Relaxed structures from a DFT study of these cases:
- an O vacancy with added SH near the interface of amorphous SiO2 on amorphous InGaZnO4 (model 2)
- an O vacancy near the interface of amorphous SiO2 on amorphous InGaZnO4 (model 2)

They can include metastable forms and reference structures, such as a clean host or a free molecule. Learned potentials proposed many of the starting structures, and made any amorphous part.

A periodic cell (Ga20HIn20O149SSi35Zn20, net moment 1 μB), relaxed in r2SCAN:
246
Lattice="11 0 0 0 11 0 0 0 26.7144" pbc="T T T"
In 10.963 9.035 0.01
In 8.455 5.858 0.13
O 3.492 9.019 0.134
Zn 9.006 1.167 0.213
O 6.974 1.507 0.162
Zn 10.733 3.508 0.593
O 7.207 4.024 0.582
O 6.711 6.947 0.727
O 6.763 9.52 0.873
O 9.716 10.535 0.948
Zn 5.884 0.22 0.968
Ga 2.522 10.498 1.069
Zn 2.639 7.537 1.217
O 9.688 7.771 1.211
O 3.951 6.213 1.643
O 4.208 0.042 1.747
Zn 2.349 2.518 1.731
O 9.539 2.405 1.758
O 1.393 9.165 1.77
O 1.034 4.055 1.989
O 1.606 0.82 2.123
O 9.114 5.326 2.093
In 8.461 9.23 2.222
Zn 10.705 6.59 2.331
Zn 10.555 0.716 2.414
In 7.909 3.449 2.572
In 5.716 6.646 2.551
O 1.489 6.833 2.912
O 3.509 3.292 2.993
In 2.834 5.225 3.14
O 6.618 1.997 3.317
O 7.471 7.646 3.418
Ga 4.574 10.25 3.414
O 8.954 10.809 3.501
O 6.766 5.08 3.629
Ga 1.619 8.603 3.589
O 3.531 8.742 3.614
O 6.381 10.192 3.698
In 0.069 3.607 3.777
Ga 8.501 6.001 3.816
Zn 4.847 2.382 3.992
Zn 1.929 0.827 4.223
O 0.163 1.632 4.209
O 3.879 0.618 4.436
Ga 7.382 0.662 4.374
O 9.153 4.087 4.377
O 4.452 6.247 4.368
O 10.069 6.792 4.382
O 0.927 10.023 4.585
O 1.569 4.645 5.04
Zn 10.095 0.099 5.118
Zn 6.9 8.689 5.077
Ga 5.751 5.171 5.311
Ga 3.729 7.722 5.361
O 1.811 7.8 5.497
O 8.631 1.348 5.607
O 4.617 3.634 5.588
O 5.014 9.033 5.862
Ga 2.791 3.568 6.044
In 0.279 6.358 6.044
O 6.668 6.787 6.12
O 8.322 9.588 6.059
O 6.175 0.993 6.194
O 2.372 1.763 6.2
In 9.013 3.254 6.366
O 7.064 4.282 6.401
Ga 1.122 9.484 6.423
In 4.315 0.096 6.464
O 3.983 6.683 6.948
O 10.983 10.947 6.907
O 9.598 5.333 7.044
Zn 7.837 0.421 7.243
Zn 6.111 2.739 7.198
O 2.704 9.937 7.23
O 10.899 2.979 7.289
Ga 7.791 5.863 7.286
Ga 0.917 1.457 7.358
Zn 5.518 7.805 7.434
O 10.923 8.323 7.439
Ga 9.124 8.911 7.524
O 2.806 4.047 7.817
O 8.016 2.296 8.109
Ga 3.017 5.849 8.229
O 1.141 6.12 8.169
O 8.345 7.457 8.359
Zn 0.049 4.488 8.451
O 4.436 0.741 8.559
O 8.417 10.19 8.732
Zn 3.337 2.525 8.914
O 5.451 8.976 8.869
O 1.7 1.388 9.031
O 5.44 3.165 8.973
O 7.205 5.373 9.031
In 3.522 9.868 9.147
Ga 0.683 7.814 9.213
O 2.567 7.92 9.586
O 4.233 5.849 9.652
Ga 8.648 2.743 9.758
Ga 8.733 6.224 9.799
O 9.535 4.428 9.946
Ga 5.694 4.744 9.87
Zn 9.865 10.645 9.986
O 10.006 1.564 10.099
In 7.068 9.055 10.14
O 0.393 9.48 10.12
In 5.417 1.468 10.329
O 10.483 6.897 10.349
Ga 0.755 1.981 10.478
O 1.227 3.805 10.568
O 3.813 2.699 10.925
Ga 3.629 7.161 10.95
O 7.448 2.218 11.142
O 3.363 10.64 11.062
Zn 10.982 5.101 11.229
O 7.953 7.234 11.169
O 6.119 10.719 11.27
O 5.304 7.974 11.49
O 8.715 9.84 11.485
Ga 2.791 3.959 11.703
O 6.134 4.845 11.705
In 1.524 9.974 11.824
O 0.872 0.992 11.996
O 3.059 5.741 12.026
In 9.602 8.091 12.312
In 7.705 0.456 12.448
O 2.883 8.34 12.497
In 4.546 9.723 12.513
In 6.486 6.671 12.627
Zn 6.813 3.399 12.693
S 10.708 5.967 13.233
O 2.135 3.503 13.33
O 0.111 9.196 13.309
H 8.883 4.948 13.489
O 6.27 1.821 13.575
Zn 3.103 6.762 13.648
In 1.264 1.676 13.908
O 8.287 4.292 13.945
O 8.043 7.467 13.87
O 2.038 10.709 14.081
O 10.481 2.825 14.228
O 5.088 6.716 14.208
O 5.374 10.474 14.19
O 8.473 0.1 14.257
Si 5.465 0.982 14.73
Si 0.829 9.797 14.652
In 1.101 4.618 14.783
O 3.978 1.628 14.998
Si 9.302 3.499 15.036
O 2.284 6.294 15.397
O 10.836 10.862 15.391
Si 8.06 7.78 15.471
Si 9.235 10.556 15.526
O 1.724 2.847 15.75
Si 5.189 7.386 15.69
O 1.248 8.684 15.732
O 9.126 8.949 15.734
O 3.867 8.326 15.808
O 8.267 2.677 15.904
O 6.556 8.21 15.896
Si 3.27 2.54 16.134
O 10.106 4.584 16.057
O 6.216 1.091 16.18
Si 2.418 7.706 16.23
O 4.146 3.894 16.252
O 8.473 6.525 16.417
Si 7.639 1.491 16.822
O 5.11 6.264 16.841
O 8.673 0.259 16.87
Si 9.422 5.53 17.253
Si 4.768 4.811 17.424
O 3.106 1.766 17.534
O 2.406 7.549 17.812
O 6.107 4.171 18.001
O 8.644 4.53 18.223
O 10.504 6.312 18.164
O 7.543 2.075 18.32
O 0.706 0.722 18.383
O 3.694 4.89 18.617
Si 1.997 1.709 18.701
Si 7.414 3.626 18.75
O 1.393 3.149 19.148
O 9.894 9.701 19.285
Si 2.519 7.918 19.378
Si 10.826 0.024 19.572
O 2.968 9.439 19.639
Si 10.809 6.548 19.77
O 2.888 1.088 19.901
O 1.072 7.528 19.967
Si 3.793 5.417 20.149
O 3.611 7.013 20.123
O 9.849 1.108 20.299
O 7.368 3.748 20.344
O 0.091 5.082 20.424
O 9.608 7.382 20.486
Si 1.235 3.925 20.574
Si 9.245 8.964 20.628
Si 2.533 10.678 20.595
O 0.933 10.596 20.687
O 5.238 5.185 20.755
O 7.646 9.06 20.948
O 2.626 4.661 20.963
Si 6.428 4.402 21.484
O 0.951 2.797 21.698
Si 9.337 0.593 21.763
O 9.771 9.981 21.835
O 7.716 0.555 21.855
O 3.162 10.704 22.048
Si 7.178 10.036 22.196
O 5.761 3.194 22.308
O 5.583 9.913 22.284
O 7.229 5.459 22.367
O 9.999 1.52 22.899
Si 0.435 2.249 23.129
Si 4.381 10.64 23.079
O 8.74 7.438 23.342
O 9.58 5.028 23.387
O 4.936 1.061 23.601
Si 8.22 5.909 23.561
Si 5.277 2.627 23.714
O 7.785 9.77 23.682
O 1.352 1.215 23.997
O 0.446 3.491 24.139
O 3.9 3.348 24.223
O 0.918 6.005 24.254
Si 8.826 8.709 24.35
O 3.815 9.848 24.348
Si 10.752 4.894 24.468
O 6.444 2.935 24.801
O 3.209 7.293 24.808
O 10.28 9.194 24.779
O 7.578 5.689 24.992
Si 2.016 6.356 25.389
O 5.56 8.32 25.426
Si 3.972 8.617 25.366
Si 1.177 1.255 25.627
Si 3.418 3.517 25.754
O 8.134 8.258 25.767
O 2.681 4.938 25.939
O 10.233 4.891 26.022
O 10.76 1.834 26.149
O 1.507 10.792 26.226
O 2.351 2.335 26.252
Si 6.348 2.977 26.424
Si 6.715 8.284 26.525
O 1.262 7.153 26.574
O 4.725 3.198 26.707

A periodic cell (Ga20HIn20O149SSi35Zn20, charge +1), relaxed in r2SCAN:
246
Lattice="11 0 0 0 11 0 0 0 26.7144" pbc="T T T"
In 10.981 9.025 0.048
In 8.419 5.804 0.106
Zn 9.019 1.16 0.244
O 6.989 1.469 0.171
O 3.519 9.034 0.155
Zn 10.737 3.508 0.603
O 7.24 3.972 0.56
O 6.717 6.913 0.751
Zn 5.884 0.175 0.947
O 6.782 9.486 0.897
O 9.733 10.536 0.989
Ga 2.537 10.5 1.1
Zn 2.655 7.549 1.233
O 9.715 7.791 1.274
Zn 2.357 2.526 1.722
O 3.951 6.228 1.686
O 4.221 0.049 1.775
O 9.561 2.416 1.819
O 1.43 9.159 1.813
O 1.032 4.067 2.005
O 9.09 5.325 2.114
O 1.613 0.828 2.16
In 8.476 9.224 2.248
Zn 10.705 6.563 2.344
Zn 10.562 0.702 2.445
In 7.895 3.445 2.584
In 5.717 6.649 2.582
O 3.498 3.297 3.005
O 1.477 6.822 2.957
In 2.824 5.226 3.166
O 6.608 2.003 3.35
O 7.464 7.641 3.449
Ga 4.562 10.259 3.437
O 8.934 10.807 3.534
O 6.755 5.067 3.647
Ga 1.624 8.584 3.63
In 0.03 3.576 3.747
O 3.532 8.752 3.7
Ga 8.49 5.994 3.841
O 6.359 10.187 3.752
Zn 4.83 2.386 4.003
Zn 1.912 0.818 4.238
O 0.158 1.625 4.268
Ga 7.366 0.666 4.401
O 9.151 4.082 4.426
O 4.435 6.244 4.411
O 10.054 6.765 4.438
O 3.852 0.622 4.464
O 0.905 10.004 4.612
Zn 10.073 0.085 5.149
O 1.529 4.617 5.064
Zn 6.886 8.685 5.097
Ga 5.737 5.146 5.325
Ga 3.723 7.711 5.434
O 1.797 7.776 5.549
O 8.62 1.345 5.64
O 4.589 3.626 5.598
O 5.023 9.015 5.963
Ga 2.77 3.583 6.078
In 0.273 6.293 6.064
O 6.666 6.746 6.117
O 8.313 9.565 6.091
O 6.157 0.969 6.21
O 2.362 1.775 6.28
In 9.029 3.243 6.414
O 7.047 4.243 6.423
Ga 1.085 9.479 6.443
In 4.286 0.081 6.474
O 10.968 10.962 6.939
O 4 6.667 7.016
Zn 6.118 2.696 7.226
O 9.562 5.317 7.156
Zn 7.821 0.382 7.252
Ga 7.74 5.813 7.324
O 2.674 9.906 7.254
Ga 0.874 1.482 7.395
O 10.873 3.017 7.45
Zn 5.58 7.76 7.471
O 10.876 8.339 7.466
Ga 9.043 8.842 7.574
O 2.824 4.058 7.851
O 8.011 2.259 8.121
O 1.121 6.082 8.118
Ga 2.996 5.869 8.286
O 8.191 7.423 8.385
O 4.426 0.647 8.559
Zn 10.942 4.556 8.653
Zn 3.319 2.459 8.827
O 8.335 10.139 8.76
O 5.41 3.076 8.987
O 5.396 8.731 9.047
O 1.643 1.366 9.085
O 7.137 5.299 9.077
Ga 0.683 7.757 9.142
In 3.557 9.749 9.136
O 2.54 7.846 9.572
Ga 8.535 2.685 9.801
O 4.112 5.761 9.793
Ga 8.661 6.161 9.84
Ga 5.608 4.653 9.9
Zn 9.748 10.689 9.967
O 10.384 6.889 10.104
O 9.954 1.566 10.168
O 9.4 4.351 10.178
In 6.994 8.97 10.297
O 0.238 9.405 10.299
In 5.258 1.385 10.405
Ga 0.7 2.04 10.482
O 3.662 2.704 10.809
O 1.023 3.859 10.799
O 3.468 10.662 11.011
O 7.316 2.145 11.122
Ga 3.703 7.142 11.076
O 7.976 7.191 11.245
O 6.034 10.656 11.316
O 8.638 9.836 11.485
Ga 2.724 3.989 11.636
O 5.905 4.759 11.732
In 1.583 10.23 11.73
O 5.342 7.898 11.8
In 9.954 8.234 11.789
Zn 10.461 4.471 11.888
O 0.907 1.193 12.086
O 3.045 5.755 12.246
O 2.78 8.365 12.278
In 7.555 0.408 12.508
Zn 6.895 3.396 12.672
In 6.667 6.434 12.724
In 4.424 9.722 12.704
S 10.673 6.315 13.148
O 0.329 9.262 13.247
Zn 1.709 7.128 13.254
O 2.599 3.478 13.405
O 6.181 1.868 13.548
O 8.03 4.683 13.613
O 10.265 3.353 13.671
O 2.467 10.627 13.806
O 8.935 0.599 13.922
In 0.996 2.119 13.915
H 8.988 6.89 13.917
O 8.139 7.383 14.114
O 5.641 10.487 14.163
In 3.556 5.07 14.277
O 5.32 6.327 14.404
Si 1.172 9.95 14.474
Si 9.118 4.013 14.655
Si 5.607 0.986 14.794
O 0.183 0.115 15.075
O 2.307 6.516 15.13
Si 9.545 10.932 15.219
O 4.147 1.524 15.252
O 9.091 9.393 15.434
O 8.268 2.953 15.53
Si 8.181 8.099 15.616
O 1.677 2.558 15.742
Si 5.323 7.303 15.739
O 4.069 8.321 15.668
O 1.468 8.916 15.675
O 9.785 4.978 15.812
O 6.606 8.254 15.901
O 6.565 1.078 16.106
Si 2.571 7.817 16.083
Si 3.194 2.439 16.166
O 3.962 3.987 16.155
O 9.152 0.7 16.574
Si 7.948 1.771 16.581
O 8.799 7.167 16.74
O 5.139 6.24 16.947
Si 9.421 5.748 17.201
Si 4.701 4.766 17.444
O 3.184 1.981 17.696
O 2.548 7.588 17.659
O 5.96 3.916 17.901
O 7.912 2.311 18.096
O 8.338 4.935 18.064
O 10.633 6.117 18.202
O 0.765 0.802 18.414
Si 7.408 3.745 18.617
O 3.649 4.864 18.635
Si 2.028 1.795 18.809
Si 2.595 7.947 19.24
O 1.401 3.209 19.277
O 9.888 9.782 19.254
O 3.017 9.478 19.508
Si 10.866 0.066 19.568
Si 10.888 6.545 19.761
O 1.153 7.543 19.821
O 2.903 1.109 19.988
O 3.676 7.054 20.019
Si 3.82 5.46 20.147
O 7.356 3.768 20.219
O 9.928 1.147 20.35
O 9.697 7.431 20.431
O 0.152 5.16 20.576
Si 9.298 8.997 20.601
O 0.97 10.533 20.64
Si 2.568 10.638 20.559
Si 1.284 3.997 20.691
O 5.289 5.234 20.698
O 2.689 4.739 21.035
O 7.703 9.062 20.952
Si 6.472 4.421 21.413
Si 9.397 0.599 21.793
O 1.022 2.862 21.81
O 9.827 9.986 21.832
O 7.775 0.55 21.89
O 3.189 10.534 22.016
Si 7.239 10.024 22.211
O 5.795 3.247 22.281
O 7.319 5.449 22.29
O 5.646 9.894 22.306
O 10.048 1.52 22.943
Si 4.408 10.613 23.047
Si 0.471 2.26 23.197
O 9.607 4.978 23.417
O 8.799 7.398 23.366
O 4.896 1.089 23.468
Si 8.25 5.873 23.54
Si 5.285 2.633 23.661
O 7.837 9.735 23.699
O 1.387 1.211 24.047
O 3.922 3.354 24.221
O 0.469 3.474 24.249
O 0.931 6.002 24.287
Si 8.862 8.667 24.373
O 3.884 9.889 24.381
Si 10.77 4.889 24.508
O 6.449 2.862 24.778
O 3.208 7.327 24.822
O 10.305 9.167 24.825
O 7.559 5.644 24.953
Si 2.039 6.365 25.408
Si 3.994 8.638 25.381
O 5.575 8.299 25.453
Si 1.2 1.255 25.67
Si 3.447 3.521 25.752
O 8.156 8.199 25.789
O 2.724 4.95 25.95
O 10.234 4.909 26.062
O 10.781 1.822 26.211
O 2.375 2.346 26.286
O 1.522 10.791 26.269
Si 6.365 2.933 26.398
Si 6.733 8.251 26.543
O 1.283 7.145 26.607
O 4.753 3.187 26.704

A periodic cell (Ga20HIn20O149SSi35Zn20, charge +1), relaxed in r2SCAN:
246
Lattice="11 0 0 0 11 0 0 0 26.7144" pbc="T T T"
In 10.992 9.044 0.045
In 8.428 5.819 0.103
Zn 9.03 1.179 0.236
O 6.997 1.486 0.182
O 3.526 9.048 0.155
Zn 10.748 3.525 0.603
O 7.244 3.993 0.565
O 6.719 6.927 0.744
O 6.8 9.503 0.892
Zn 5.897 0.189 0.96
O 9.747 10.556 0.98
Ga 2.545 10.521 1.093
Zn 2.664 7.565 1.237
O 9.725 7.811 1.273
Zn 2.368 2.551 1.729
O 3.963 6.242 1.691
O 4.231 0.061 1.775
O 9.565 2.432 1.799
O 1.435 9.183 1.806
O 1.042 4.087 2.004
O 9.102 5.346 2.108
O 1.63 0.85 2.152
In 8.489 9.246 2.247
Zn 10.716 6.585 2.347
Zn 10.579 0.732 2.432
In 7.914 3.462 2.586
In 5.731 6.663 2.584
O 1.49 6.847 2.945
O 3.498 3.314 3.03
In 2.837 5.252 3.176
O 6.621 2.028 3.357
O 7.476 7.657 3.447
Ga 4.577 10.269 3.437
O 8.952 10.833 3.523
Ga 1.633 8.608 3.626
O 6.772 5.089 3.654
O 3.542 8.762 3.691
O 6.379 10.206 3.736
In 0.064 3.615 3.768
Ga 8.509 6.013 3.839
Zn 4.842 2.402 4.019
Zn 1.94 0.849 4.24
O 0.176 1.652 4.249
Ga 7.385 0.684 4.397
O 9.169 4.103 4.415
O 4.452 6.262 4.421
O 10.069 6.781 4.444
O 3.882 0.63 4.472
O 0.93 10.029 4.612
Zn 10.101 0.109 5.128
O 1.542 4.665 5.074
Zn 6.895 8.698 5.091
Ga 5.759 5.169 5.334
Ga 3.725 7.727 5.432
O 1.804 7.793 5.544
O 8.646 1.371 5.626
O 4.612 3.652 5.615
O 5.038 9.025 5.938
Ga 2.787 3.627 6.078
In 0.267 6.347 6.111
O 8.327 9.582 6.065
O 6.187 0.985 6.212
O 2.374 1.816 6.226
O 6.67 6.769 6.152
In 9.045 3.275 6.402
O 7.069 4.27 6.426
Ga 1.105 9.493 6.448
In 4.327 0.077 6.481
O 10.987 10.978 6.922
O 3.978 6.702 7.033
Zn 7.868 0.418 7.24
Zn 6.143 2.716 7.223
O 9.579 5.344 7.168
O 2.706 9.909 7.243
Ga 0.903 1.504 7.345
Ga 7.758 5.836 7.346
O 10.894 3.035 7.415
Zn 5.557 7.788 7.474
O 10.897 8.33 7.451
Ga 9.088 8.863 7.529
O 2.808 4.105 7.851
O 8.036 2.296 8.104
O 1.097 6.13 8.219
Ga 2.987 5.918 8.327
O 8.251 7.46 8.398
O 4.444 0.656 8.563
Zn 0.026 4.524 8.656
O 8.413 10.176 8.724
Zn 3.378 2.511 8.811
O 1.713 1.422 9.006
O 5.454 3.084 8.998
O 5.413 8.805 9.022
O 7.204 5.313 9.096
Ga 0.676 7.835 9.245
In 3.518 9.78 9.155
O 2.598 7.811 9.603
Ga 8.593 2.716 9.772
O 4.131 5.72 9.815
Ga 5.666 4.67 9.902
Ga 8.751 6.212 9.852
Zn 9.916 10.631 9.904
O 0.555 9.608 10.007
O 9.983 1.558 10.098
In 7.114 9.01 10.148
O 9.473 4.39 10.175
O 10.375 7.095 10.33
In 5.281 1.364 10.41
Ga 0.736 2.019 10.401
O 1.063 3.846 10.741
O 3.701 2.695 10.805
O 7.389 2.163 11.111
Ga 3.671 7.134 11.074
O 3.499 10.681 11.05
O 7.884 7.204 11.174
O 6.141 10.63 11.278
O 8.78 9.836 11.419
Ga 2.756 4.004 11.584
O 5.959 4.76 11.751
O 5.28 7.863 11.756
In 1.571 10.179 11.757
Zn 10.538 4.39 11.898
O 0.892 1.149 11.975
O 3.021 5.767 12.236
In 9.612 8.087 12.242
In 7.718 0.43 12.388
O 2.757 8.415 12.358
In 4.546 9.678 12.59
Zn 6.863 3.363 12.692
In 6.606 6.491 12.706
Zn 1.673 7.116 13.227
O 0.217 9.215 13.238
O 2.625 3.465 13.343
S 10.715 6.121 13.307
O 6.187 1.75 13.455
O 10.313 3.062 13.625
O 8.059 4.424 13.804
O 8.031 7.602 13.806
In 1.209 1.925 13.851
O 2.111 10.856 13.907
O 8.52 0.115 14.173
O 5.394 10.437 14.242
In 3.522 5.05 14.269
O 5.285 6.277 14.412
Si 0.942 9.942 14.528
Si 9.183 3.634 14.636
Si 5.515 0.964 14.722
O 4.074 1.617 15.117
O 2.27 6.47 15.146
H 10.589 5.308 15.194
O 10.905 10.97 15.241
Si 8.12 7.853 15.401
Si 9.327 10.596 15.426
O 4.034 8.303 15.642
O 1.427 8.868 15.62
O 1.648 2.631 15.694
O 8.552 2.659 15.732
Si 5.282 7.282 15.73
O 9.214 8.994 15.654
O 10.084 4.688 15.81
O 6.606 8.162 15.887
O 6.397 1.157 16.075
Si 3.161 2.463 16.132
Si 2.542 7.8 16.053
O 3.951 3.991 16.172
O 8.548 6.603 16.332
Si 7.831 1.548 16.683
O 8.808 0.279 16.788
O 5.046 6.268 16.968
Si 9.426 5.573 17.166
Si 4.714 4.767 17.438
O 3.155 1.916 17.633
O 2.498 7.598 17.635
O 6.065 4.016 17.806
O 8.591 4.559 18.041
O 10.521 6.272 18.105
O 7.708 2.107 18.189
O 0.738 0.777 18.4
Si 7.405 3.62 18.62
O 3.714 4.763 18.676
Si 2.014 1.764 18.767
O 1.398 3.188 19.223
Si 2.569 7.941 19.214
O 9.884 9.761 19.268
O 2.999 9.462 19.514
Si 10.852 0.052 19.57
Si 10.841 6.571 19.706
O 1.121 7.536 19.791
O 2.896 1.097 19.951
O 3.65 7.025 19.964
O 7.306 3.792 20.202
Si 3.799 5.441 20.157
O 9.912 1.138 20.344
O 0.093 5.135 20.425
O 9.663 7.424 20.428
Si 1.237 3.989 20.626
Si 9.279 8.996 20.614
O 0.964 10.54 20.645
Si 2.562 10.637 20.553
O 5.239 5.25 20.791
O 2.617 4.757 21.007
O 7.687 9.064 20.966
Si 6.456 4.429 21.432
Si 9.387 0.6 21.795
O 0.963 2.874 21.763
O 9.817 9.987 21.838
O 7.765 0.554 21.891
O 3.191 10.564 22.006
Si 7.228 10.031 22.223
O 5.82 3.228 22.291
O 7.337 5.448 22.282
O 5.636 9.9 22.316
O 10.039 1.526 22.94
Si 4.399 10.624 23.053
Si 0.462 2.275 23.176
O 9.63 5.01 23.399
O 8.792 7.418 23.353
O 4.896 1.093 23.49
Si 8.262 5.887 23.533
Si 5.296 2.635 23.676
O 7.834 9.75 23.709
O 1.387 1.232 24.025
O 3.938 3.373 24.221
O 0.479 3.494 24.22
O 0.947 6.019 24.284
Si 8.865 8.679 24.372
O 3.862 9.892 24.374
Si 10.784 4.908 24.499
O 6.46 2.87 24.79
O 3.228 7.331 24.826
O 10.309 9.175 24.819
O 7.576 5.648 24.945
Si 2.05 6.378 25.411
O 5.586 8.332 25.448
Si 4 8.65 25.382
Si 1.208 1.274 25.653
Si 3.456 3.535 25.752
O 8.164 8.2 25.785
O 10.243 4.92 26.05
O 2.73 4.962 25.953
O 10.79 1.844 26.192
O 2.383 2.36 26.273
O 1.533 10.811 26.256
Si 6.372 2.947 26.41
Si 6.742 8.267 26.542
O 1.294 7.163 26.605
O 4.758 3.201 26.708

A periodic cell (Ga20HIn20O149SSi35Zn20, charge +1), relaxed in HSE06:
246
Lattice="11 0 0 0 11 0 0 0 26.7144" pbc="T T T"
In 10.978 9.051 0.021
In 8.398 5.751 0.077
O 3.516 9.039 0.118
Zn 9.006 1.17 0.187
O 6.951 1.467 0.157
Zn 10.737 3.512 0.59
O 7.201 3.968 0.577
O 6.736 6.9 0.732
Zn 5.864 0.129 0.878
O 6.789 9.463 0.883
O 9.731 10.559 0.947
Ga 2.538 10.517 1.067
Zn 2.671 7.559 1.201
O 9.752 7.842 1.276
O 9.527 2.41 1.739
Zn 2.356 2.555 1.722
O 3.981 6.247 1.679
O 4.226 0.03 1.752
O 1.437 9.179 1.775
O 1.018 4.076 2.005
O 1.635 0.845 2.127
O 9.099 5.343 2.058
In 8.499 9.241 2.215
Zn 10.74 6.578 2.296
Zn 10.57 0.743 2.389
In 7.93 3.453 2.575
In 5.75 6.651 2.56
O 1.514 6.844 2.928
O 3.474 3.317 3.04
In 2.861 5.261 3.151
O 6.638 2.046 3.367
O 7.482 7.661 3.423
Ga 4.582 10.275 3.426
O 8.959 10.809 3.501
O 6.794 5.099 3.637
Ga 1.644 8.616 3.586
O 3.545 8.768 3.657
O 6.379 10.213 3.736
In 0.099 3.616 3.793
Ga 8.523 6.02 3.779
Zn 4.848 2.405 4.002
Zn 1.937 0.833 4.212
O 0.169 1.646 4.198
Ga 7.407 0.672 4.348
O 9.183 4.08 4.358
O 4.474 6.267 4.381
O 10.091 6.763 4.378
O 3.891 0.633 4.458
O 0.948 10.024 4.59
Zn 10.111 0.119 5.108
O 1.566 4.662 5.062
Zn 6.909 8.706 5.084
Ga 5.776 5.186 5.311
Ga 3.739 7.737 5.374
O 1.813 7.811 5.517
O 8.623 1.346 5.607
O 4.628 3.671 5.593
O 5.024 9.041 5.897
Ga 2.807 3.591 6.045
In 0.294 6.372 6.033
O 6.669 6.783 6.139
O 8.323 9.593 6.093
O 6.162 1.008 6.25
O 2.367 1.799 6.199
In 9.008 3.25 6.341
O 7.088 4.285 6.404
Ga 1.14 9.5 6.427
In 4.33 0.098 6.475
O 0.003 10.962 6.891
O 9.612 5.342 7.015
O 3.967 6.71 6.963
Zn 7.838 0.411 7.239
Zn 6.133 2.752 7.221
O 2.718 9.961 7.245
Ga 0.914 1.482 7.343
O 10.873 2.985 7.281
Ga 7.809 5.865 7.282
Zn 5.518 7.803 7.448
O 10.937 8.352 7.463
Ga 9.134 8.914 7.544
O 2.83 4.059 7.819
O 8.03 2.293 8.113
Ga 3.011 5.857 8.23
O 1.136 6.123 8.158
O 8.374 7.443 8.345
Zn 10.998 4.513 8.422
O 4.428 0.745 8.591
O 8.411 10.171 8.762
Zn 3.316 2.529 8.924
O 5.455 8.963 8.901
O 1.671 1.415 9.023
O 5.458 3.176 8.998
O 7.19 5.405 9.025
Ga 0.668 7.816 9.225
In 3.538 9.864 9.15
O 2.549 7.935 9.596
O 4.23 5.871 9.651
Ga 8.64 2.729 9.765
Ga 8.72 6.237 9.8
O 9.506 4.425 9.935
Ga 5.691 4.768 9.87
Zn 9.835 10.642 10.037
O 9.989 1.559 10.139
In 7.054 9.078 10.164
O 0.344 9.453 10.177
In 5.408 1.495 10.332
O 10.471 6.875 10.337
Ga 0.74 1.979 10.483
O 1.21 3.796 10.588
O 3.81 2.713 10.928
Ga 3.611 7.168 10.956
O 7.428 2.204 11.145
O 3.333 10.605 11.058
Zn 10.954 5.087 11.229
O 7.941 7.26 11.161
O 6.08 10.742 11.258
O 5.29 7.987 11.511
O 8.655 9.838 11.521
Ga 2.769 3.954 11.715
O 6.157 4.862 11.695
In 1.504 9.97 11.837
O 0.889 0.992 11.995
O 3.057 5.735 12.014
In 9.572 8.09 12.337
In 7.63 0.447 12.477
O 2.873 8.334 12.495
In 4.51 9.723 12.513
In 6.472 6.679 12.62
Zn 6.821 3.412 12.699
S 10.67 5.961 13.231
O 2.107 3.507 13.335
O 0.088 9.186 13.302
H 8.879 4.935 13.504
O 6.232 1.836 13.565
Zn 3.103 6.746 13.645
In 1.249 1.677 13.909
O 8.284 4.274 13.945
O 8.018 7.45 13.858
O 5.374 10.495 14.147
O 1.998 10.705 14.069
O 8.482 0.13 14.237
O 10.481 2.836 14.232
O 5.089 6.68 14.197
Si 5.441 0.993 14.725
Si 0.8 9.787 14.65
In 1.071 4.606 14.79
O 3.954 1.618 15.002
Si 9.295 3.491 15.044
O 2.242 6.281 15.371
O 10.81 10.845 15.391
Si 8.037 7.766 15.462
Si 9.209 10.554 15.512
O 1.71 2.836 15.738
Si 5.172 7.352 15.679
O 1.236 8.672 15.715
O 9.09 8.948 15.687
O 3.846 8.288 15.763
O 8.269 2.654 15.899
O 6.531 8.185 15.877
Si 3.247 2.528 16.144
O 10.091 4.584 16.052
O 6.202 1.092 16.162
Si 2.397 7.687 16.211
O 4.117 3.882 16.259
O 8.469 6.525 16.405
Si 7.622 1.48 16.817
O 5.091 6.24 16.829
O 8.635 0.235 16.857
Si 9.405 5.528 17.253
Si 4.752 4.793 17.427
O 3.084 1.753 17.536
O 2.405 7.531 17.786
O 6.095 4.149 17.976
O 8.62 4.52 18.201
O 10.482 6.302 18.165
O 7.529 2.064 18.309
O 0.704 0.72 18.401
O 3.697 4.881 18.627
Si 1.996 1.697 18.722
Si 7.397 3.615 18.736
O 1.408 3.139 19.168
O 9.895 9.702 19.291
Si 2.518 7.909 19.352
Si 10.832 0.015 19.587
O 2.962 9.432 19.594
Si 10.809 6.542 19.766
O 2.895 1.068 19.908
O 1.075 7.517 19.936
O 3.61 7.016 20.103
Si 3.794 5.424 20.153
O 9.863 1.099 20.318
O 7.349 3.741 20.323
O 0.098 5.08 20.415
O 9.622 7.383 20.488
Si 1.243 3.93 20.581
Si 9.258 8.961 20.632
Si 2.542 10.649 20.58
O 0.945 10.573 20.687
O 5.239 5.202 20.758
O 2.628 4.674 20.968
O 7.665 9.054 20.956
Si 6.435 4.418 21.468
O 0.957 2.815 21.713
Si 9.357 0.582 21.779
O 9.786 9.971 21.841
O 7.74 0.542 21.883
O 3.177 10.631 22.029
Si 7.207 10.022 22.208
O 5.778 3.225 22.316
O 7.266 5.477 22.315
O 5.614 9.906 22.286
O 10.021 1.511 22.91
Si 0.445 2.256 23.136
Si 4.4 10.627 23.053
O 9.588 5.017 23.387
O 8.774 7.422 23.352
O 4.914 1.072 23.539
Si 8.23 5.901 23.532
Si 5.274 2.625 23.694
O 7.802 9.741 23.697
O 1.368 1.231 24.005
O 3.907 3.349 24.219
O 0.448 3.492 24.154
O 0.922 6.005 24.267
Si 8.847 8.685 24.361
O 3.873 9.857 24.351
Si 10.756 4.896 24.467
O 6.432 2.89 24.802
O 3.211 7.31 24.798
O 10.286 9.186 24.807
O 7.55 5.659 24.943
Si 2.029 6.368 25.384
O 5.574 8.285 25.448
Si 3.995 8.618 25.357
Si 1.189 1.274 25.628
Si 3.427 3.529 25.741
O 8.159 8.204 25.774
O 2.712 4.958 25.934
O 10.223 4.895 26.018
O 10.773 1.843 26.154
O 1.523 10.818 26.235
O 2.35 2.365 26.258
Si 6.33 2.931 26.417
Si 6.742 8.233 26.527
O 1.286 7.158 26.579
O 4.719 3.191 26.706
